Relaxed crystal structures

Sr2GeO4 (P21/c), relaxed in r2SCAN+rVV10:
{"group": "P2_1/c", "cell": {"a": 5.811, "b": 7.192, "c": 11.042, "beta": 116.92}, "sites": [["Sr", "4e", 0.0196, 0.0022, 0.3007], ["Sr", "4e", 0.3, 0.6521, 0.5716], ["Ge", "4e", 0.3469, 0.2168, 0.582], ["O", "4e", 0.1434, 0.169, 0.1384], ["O", "4e", 0.2627, 0.1711, 0.9243], ["O", "4e", 0.2768, 0.5189, 0.0621], ["O", "4e", 0.3258, 0.7458, 0.3086]]}
